Relaxed structures: amorphous Co39Fe35B14Nb12

A learned potential made each cell by melting and quenching, and DFT then relaxed it at 0 K.

A cell of the glass, with its volume free (B14Co38Fe34Nb12), relaxed in r2SCAN:
98
Lattice="10.3753 0 0 0 10.3753 0 0 0 10.3753" pbc="T T T"
B 7.027 5.642 0.025
Fe 0.258 8.521 0.163
Fe 4.791 2.502 0.322
Fe 7.095 1.342 0.45
Co 4.381 7.904 0.423
Co 8.603 4.229 0.636
Co 8.433 7.156 0.577
Fe 2.168 6.526 0.736
Co 2.697 3.665 0.908
Co 6.546 9.224 0.981
Co 3.028 1.019 1.116
Co 9.409 2.018 1.14
Co 6.25 6.908 1.441
B 4.053 9.685 1.386
Co 8.976 9.509 1.804
B 4.574 4.174 1.919
Fe 6.588 4.658 1.948
Co 5.348 0.732 2.043
Fe 0.569 4.769 1.972
Fe 2.532 8.421 2.134
Fe 0.788 10.231 2.132
Co 0.061 7.454 2.263
Co 4.154 6.284 2.38
B 7.76 7.97 2.371
Fe 8.642 5.956 2.617
Co 1.24 2.373 2.656
Fe 7.068 2.392 2.683
Co 3.933 2.472 2.785
Co 4.985 8.666 2.802
Co 2.849 4.497 3.013
Co 9.218 3.675 3.107
Fe 9.333 1.393 3.217
Co 1.703 6.455 3.437
Nb 7.142 10.014 3.442
Nb 3.165 0.2 3.732
Co 5.221 4.362 3.951
Nb 6.422 6.886 4.046
B 0.892 0.815 4.066
Co 8.838 8.016 4.112
Fe 1.114 8.808 4.192
Co 7.547 4.369 4.444
Fe 5.434 1.755 4.468
Co 1.154 4.229 4.596
Nb 3.657 7.614 4.611
B 1.847 2.135 4.72
Fe 9.551 10.197 4.721
Co 9.714 5.773 4.816
B 2.866 5.313 4.851
Fe 7.748 1.811 5.193
Co 3.478 3.336 5.17
Fe 5.235 9.735 5.168
Nb 10.003 2.727 5.802
B 6.268 5.175 5.795
Fe 1.586 6.735 5.854
Fe 1.278 0.405 6.076
Co 4.386 5.496 6.063
Fe 3.909 1.185 6.324
Co 5.887 3.146 6.432
Nb 10.177 8.452 6.401
Nb 7.469 9.521 6.379
Nb 7.916 6.724 6.467
Co 5.453 7.629 6.522
B 9.516 0.571 6.6
B 6.081 1.033 6.586
Fe 7.985 4.19 6.74
Fe 2.682 8.963 6.709
Co 2.058 2.468 6.83
Co 2.228 4.781 6.897
Fe 10.31 5.516 7.236
Fe 4.996 9.636 7.65
Co 7.977 1.722 7.684
Co 6.016 5.51 7.837
Fe 4.183 3.859 7.946
B 9.013 10.134 7.994
B 0.962 3.629 8.095
Co 0.17 1.661 8.203
Nb 3.66 6.904 8.163
Fe 2.897 0.413 8.441
Co 5.339 1.621 8.424
Fe 0.74 9.726 8.373
Fe 9.404 3.775 8.539
Fe 1.196 7.326 8.512
Co 8.985 8.16 8.639
Fe 8.336 5.838 8.82
Fe 7.07 10.201 8.924
Nb 6.393 7.739 9.121
Fe 2.628 2.616 9.155
Nb 6.731 3.597 9.213
Co 2.003 5.035 9.256
B 8.744 2.287 9.642
Fe 9.257 0.271 9.894
Co 4.858 10.314 10.024
Fe 10.305 5.91 10.155
Co 2.504 9.209 10.209
Co 0.535 3.326 10.312
Nb 4.628 5.346 10.306
B 8.218 9.021 10.33
Fe 1.103 0.954 10.372

A cell of the glass, with its volume free (B14Co40Fe36Nb12), relaxed in r2SCAN:
102
Lattice="10.5175 0 0 0 10.5175 0 0 0 10.5175" pbc="T T T"
B 9.741 3.082 0.168
Fe 8.249 4.751 0.186
Fe 5.661 5.982 0.196
B 1.797 6.644 0.223
B 5.516 0.212 0.258
Co 7.574 7.276 0.279
Co 9.87 0.952 0.415
Co 1.956 4.652 0.438
Nb 7.607 2.023 0.517
Co 2.404 8.872 0.493
Nb 9.494 8.831 0.596
Co 5.316 8.689 0.797
Fe 4.772 2.084 0.893
Co 2.169 0.983 0.996
B 2.671 2.914 1.038
Co 10.151 6.117 0.974
Co 4.238 4.282 1.393
Co 3.394 6.591 1.534
Fe 0.595 2.44 1.787
Co 6.503 4.174 1.929
Fe 4.058 0.05 1.997
B 1.422 5.861 1.95
Co 1.11 7.731 1.958
Fe 0.758 10.037 1.952
Fe 6.453 0.33 2.139
Co 9.278 3.784 2.13
Co 7.437 8.695 2.346
Fe 5.5 6.749 2.533
Nb 8.058 6.107 2.569
Nb 9.035 0.522 2.917
Fe 1.859 4.144 2.859
Co 3.152 2.284 2.981
Fe 3.185 8.609 2.95
Co 9.787 8.564 3.089
Fe 5.438 2.39 3.223
Fe 10.42 5.745 3.509
Co 5.39 9.088 3.505
Fe 2.036 0.376 3.619
Fe 7.785 2.596 3.596
Fe 4.014 4.801 3.673
B 1.211 8.718 3.775
Fe 2.107 6.587 4.028
B 8.686 4.352 4.127
B 8.788 7.463 4.346
Co 6.75 0.296 4.425
Nb 10.468 2.834 4.435
Co 6.821 7.352 4.508
Fe 4.296 0.434 4.637
Nb 6.36 4.782 4.666
Fe 4.407 7.204 4.788
Co 8.375 9.365 4.92
Fe 0.175 10.207 4.906
Co 1.826 4.422 5.234
Co 0.04 7.739 5.236
Co 4.036 2.997 5.303
Co 2.025 1.845 5.408
Fe 6.42 2.244 5.479
Co 8.78 5.827 5.476
Co 2.463 9.103 5.468
B 0.341 5.758 5.603
Fe 5.871 8.959 6.026
Nb 8.869 1.123 6.098
Co 8.297 3.535 6.149
Co 3.894 5.387 6.164
Fe 1.988 6.92 6.439
Co 6.108 6.389 6.602
Fe 8.108 7.789 6.575
Co 5.43 0.703 6.736
B 4.012 9.672 6.755
Co 0.364 2.998 7.068
B 9.659 4.655 7.113
B 0.965 5.021 7.094
Fe 0.725 0.692 7.159
Co 4.137 7.683 7.24
Co 10.502 9.045 7.24
Nb 5.537 3.567 7.352
Co 7.472 9.891 7.446
Fe 2.691 3.807 7.47
Fe 10.181 6.674 7.513
Nb 3.199 1.207 7.578
Co 7.285 1.684 8.033
Fe 2.379 9.085 8.07
Nb 7.785 5.522 8.26
Fe 4.789 5.618 8.498
Fe 2.342 5.987 8.59
Co 5.098 9.69 8.593
Fe 8.96 2.991 8.67
Fe 6.324 7.777 8.71
Fe 9.227 0.336 8.815
Co 8.71 8.343 8.754
Fe 5.35 1.566 9.168
Nb 0.107 4.861 9.307
Fe 0.746 7.768 9.436
Nb 1.198 2.309 9.569
Co 3.664 3.379 9.569
Co 1.025 10.286 9.551
B 9.304 6.687 9.727
Fe 3.86 7.605 9.694
Co 6.207 3.771 9.881
Fe 3.534 0.09 9.972
Co 7.271 9.93 10.136
B 3.613 5.482 10.254

A cell of the glass, with its volume free (B14Co38Fe34Nb12), relaxed in r2SCAN:
98
Lattice="10.3468 0 0 0 10.3468 0 0 0 10.3468" pbc="T T T"
Fe 8.173 0.346 0.373
Co 4.729 7.127 0.418
Fe 8.792 4.415 0.627
Fe 4.786 4.525 0.688
Co 4.602 9.398 0.666
Co 9.611 8.802 0.804
Co 1.914 1.867 0.917
Co 6.937 2.541 1.03
B 6.805 4.483 0.967
Co 0.48 5.661 1.047
Fe 4.465 2.057 1.106
B 6.471 7.701 1.243
Nb 2.399 7.96 1.305
Fe 2.355 4.105 1.492
Co 1.054 10.13 1.46
Nb 9.666 1.972 1.585
Co 6.071 0.324 1.65
Co 8.268 6.841 1.876
Co 6.052 5.936 2.21
Fe 3.298 0.023 2.389
Fe 7.672 9.146 2.387
B 2.965 2.356 2.531
Fe 3.719 5.882 2.52
Co 0.287 7.849 2.672
B 6.022 2.025 2.858
Fe 4.764 3.723 2.977
Co 7.884 1.372 3.148
Co 9.732 10.106 3.114
Nb 7.546 4.119 3.182
Co 1.469 5.741 3.198
Nb 5.133 8.193 3.158
Fe 0.002 3.604 3.39
B 1.468 9.416 3.443
Fe 1.455 1.27 3.52
Fe 9.533 5.807 3.522
B 7.305 6.57 3.74
Fe 2.81 7.734 3.781
Co 5.902 0.094 3.931
Fe 4.141 1.61 4.021
B 9.73 1.548 4.147
Fe 2.356 3.537 4.144
Fe 8.821 8.12 4.19
Fe 5.572 5.584 4.651
Co 6.424 2.507 4.853
Fe 3.113 9.757 4.92
Co 3.139 5.618 5.01
Nb 0.812 7.612 5.23
Co 0.439 10.234 5.232
Co 6.77 7.985 5.311
Nb 7.941 0.226 5.413
Fe 8.73 3.043 5.39
Co 4.374 3.431 5.506
Fe 0.6 4.968 5.528
B 5.269 9.375 5.52
Co 0.68 2.429 5.604
Nb 8.317 5.827 5.752
Fe 4.362 7.508 5.858
Co 5.21 0.946 6.197
Fe 2.697 1.413 6.179
Co 6.539 4.218 6.521
Co 9.243 8.706 6.494
B 6.027 6.376 6.564
Fe 2.355 3.853 6.74
Fe 9.833 1.182 7.172
Fe 7.324 2.201 7.299
Fe 4.389 5.031 7.312
Fe 3.869 9.518 7.262
Nb 2.491 6.764 7.411
Co 6.193 9.399 7.386
Co 9.971 3.802 7.467
Nb 1.333 9.422 7.538
Fe 10.13 6.476 7.63
Fe 4.412 2.504 7.698
Nb 7.644 7.455 7.898
B 6.264 5.565 8.13
Co 8.055 0.127 8.253
Fe 1.458 2.18 8.296
Co 5.068 7.311 8.271
Co 8.193 4.822 8.495
Co 1.535 4.821 8.651
Fe 9.573 8.9 8.878
B 4.918 9.186 9.055
Fe 6.131 3.687 9.187
Nb 5.905 0.959 9.306
Co 8.587 2.379 9.347
B 4.835 5.556 9.276
Co 3.065 8.302 9.295
B 10.068 5.14 9.375
Nb 3.003 0.443 9.606
Co 3.299 3.343 9.558
Co 0.919 7.185 9.56
Co 0.119 0.659 9.655
B 1.178 9.198 9.947
Fe 9.003 6.772 10.022
Co 6.876 8.737 9.954
Co 0.479 3.336 10.122
Co 2.904 5.838 10.122
Fe 6.758 6.103 10.14

A cell of the glass, with its volume free (B14Co40Fe36Nb12), relaxed in r2SCAN:
102
Lattice="10.4969 0 0 0 10.4969 0 0 0 10.4969" pbc="T T T"
Fe 5.772 8.261 0.154
Fe 9.202 9.985 0.172
Co 1.289 10.391 0.167
Nb 8.596 4.629 0.258
Co 4.417 6.317 0.315
Co 7.395 2.365 0.43
Fe 6.591 0.115 0.455
Fe 9.82 2.034 0.541
Fe 3.481 8.974 0.548
Nb 5.611 4.089 0.757
Co 0.298 6.12 0.844
Fe 4.331 1.158 0.926
Co 2.511 4.781 0.893
Co 6.87 6.491 1.391
Co 1.114 8.499 1.413
Nb 1.835 2.081 1.518
Fe 9.306 7.86 1.781
Co 2.683 6.865 1.944
Fe 0.16 3.991 1.987
Co 10.479 0.03 2.15
Co 8.257 0.718 2.106
Fe 7.08 8.852 2.104
Co 6.015 1.973 2.321
B 4.145 5.43 2.255
Fe 4.748 9.809 2.336
Fe 3.784 3.386 2.438
B 7.242 4.927 2.517
Co 4.969 7.353 2.511
Fe 2.415 10.337 2.523
Co 9.043 5.662 2.689
Fe 8.241 3.14 2.802
Fe 2.077 5.023 3.207
Co 0.536 6.951 3.281
B 0.63 9.066 3.365
Co 10.061 1.817 3.507
Co 6.459 0.092 3.585
Fe 5.646 4.225 3.608
Fe 4.122 1.478 3.717
Fe 8.989 9.431 3.772
Nb 2.798 8.25 3.904
Fe 1.721 2.735 4.007
B 5.428 8.793 4
B 8.073 1.184 4.137
Nb 7.062 7.089 4.081
Co 10.355 4.294 4.265
Co 4.075 5.853 4.34
Co 1.302 0.33 4.543
Co 6.448 2.302 4.762
Fe 7.672 4.739 4.815
Fe 9.413 6.676 4.924
Co 4.087 10.001 4.999
Fe 3.623 3.587 5.152
Co 9.32 0.412 5.547
B 2.818 1.595 5.451
Fe 8.814 2.717 5.454
Nb 1.524 6.024 5.504
Fe 0.337 8.703 5.452
Fe 4.969 7.644 5.703
B 8.635 8.504 5.707
Nb 6.701 9.866 5.821
Fe 0.721 2.249 6.151
Co 4.744 1.408 6.286
Co 9.58 4.904 6.379
Co 2.837 8.224 6.436
B 0.466 0.007 6.508
Co 6.171 5.709 6.586
Fe 5.569 3.486 6.66
Fe 2.509 0.027 6.786
B 7.678 3.928 6.828
Co 3.646 5.446 6.801
Fe 7.423 1.651 7.091
Fe 9.836 7.273 7.243
Fe 7.258 7.67 7.194
B 9.691 1.427 7.415
Fe 1.035 4.401 7.416
Co 4.673 9.774 7.441
B 0.944 8.946 7.456
Nb 2.924 2.664 7.692
Nb 9.08 9.657 7.76
Co 1.68 6.899 7.885
Co 9.305 3.348 8.127
Fe 8.195 5.599 8.089
B 0.534 2.444 8.349
Co 0.759 0.435 8.461
Nb 4.52 7.372 8.459
Co 4.851 4.454 8.729
Co 7.026 3.611 8.785
Co 2.536 9.036 8.762
Co 6.742 9.657 8.751
Nb 5.538 1.561 8.915
Fe 2.681 5.068 9.046
Co 10.432 5.781 9.058
Co 8.408 1.24 9.19
Fe 3.189 0.626 9.412
Co 6.437 5.954 9.517
Fe 0.264 8.4 9.494
B 4.811 9.779 9.537
B 1.529 1.866 9.693
Nb 8.267 7.653 9.872
Co 0.767 3.724 9.982
Co 3.395 2.964 10.145
Fe 2.171 7.062 10.189
